Relaxed structures from a DFT study of the reaction MoOCl4* → MoOCl3* + Cl* on Mo(110) precovered with 10.7 NH per nm²

They can include metastable forms and reference structures, such as a clean host or a free molecule. Learned potentials proposed many of the starting structures, and made any amorphous part.

A slab (H12Mo64N12), relaxed in rev-vdW-DF2 with the first 32 atoms held:
88
Lattice="10.9074 0 0 -3.6358 10.2836 0 0 0 25" pbc="T T F"
Mo 0 0 6
Mo 2.727 0 6
Mo 5.454 0 6
Mo 8.181 0 6
Mo -0.909 2.571 6
Mo 1.818 2.571 6
Mo 4.545 2.571 6
Mo 7.272 2.571 6
Mo -1.818 5.142 6
Mo 0.909 5.142 6
Mo 3.636 5.142 6
Mo 6.363 5.142 6
Mo -2.727 7.713 6
Mo 0 7.713 6
Mo 2.727 7.713 6
Mo 5.454 7.713 6
Mo 0.909 1.285 8.226
Mo 3.636 1.285 8.226
Mo 6.363 1.285 8.226
Mo 9.089 1.285 8.226
Mo 0 3.856 8.226
Mo 2.727 3.856 8.226
Mo 5.454 3.856 8.226
Mo 8.181 3.856 8.226
Mo -0.909 6.427 8.226
Mo 1.818 6.427 8.226
Mo 4.545 6.427 8.226
Mo 7.272 6.427 8.226
Mo -1.818 8.998 8.226
Mo 0.909 8.998 8.226
Mo 3.636 8.998 8.226
Mo 6.363 8.998 8.226
Mo 10.874 0.036 10.44
Mo 2.712 0.076 10.434
Mo 7.294 2.527 10.413
Mo 1.783 2.646 10.45
Mo 3.611 5.155 10.44
Mo -0.025 7.788 10.444
Mo 5.464 0.025 10.472
Mo 4.543 2.59 10.457
Mo 9.966 2.593 10.463
Mo 6.362 5.091 10.493
Mo 9.068 5.146 10.457
Mo 0.886 5.208 10.456
Mo 2.726 7.721 10.486
Mo 5.468 7.668 10.497
Mo 8.128 7.727 10.499
Mo 4.555 10.237 10.457
Mo 5.505 3.668 12.608
Mo 9.127 0.871 12.705
Mo 6.301 1.168 12.674
Mo 3.5 1.349 12.69
Mo 0.754 1.712 12.69
Mo 8.22 3.507 12.71
Mo -0.112 4.266 12.696
Mo -0.998 6.816 12.668
Mo 3.565 8.873 12.725
Mo -1.986 9.442 12.651
Mo 2.695 3.943 12.765
Mo 7.364 6.066 12.776
Mo 4.523 6.267 12.774
Mo 1.732 6.525 12.773
Mo 6.368 8.559 12.823
Mo 0.784 9.089 12.759
N 10.864 0.009 13.742
N 9.925 2.567 13.727
N -2.576 7.764 13.7
N -1.813 5.148 13.77
N 2.255 2.32 13.987
N 4.263 4.56 13.975
N 1.351 4.893 14.016
N 3.242 7.276 14.001
N 0.409 7.485 14.026
N 2.311 9.916 13.986
N -0.525 10.065 13.984
N 5.954 6.903 14.079
H -2.625 7.758 14.729
H -0.003 0.054 14.772
H 9.956 2.548 14.758
H -1.756 5.116 14.798
H 2.264 2.3 15.014
H 4.291 4.55 15.001
H 1.345 4.927 15.043
H 3.193 7.322 15.026
H 2.234 9.905 15.008
H -0.57 10.125 15.008
H 5.852 6.882 15.101
H 0.383 7.502 15.052
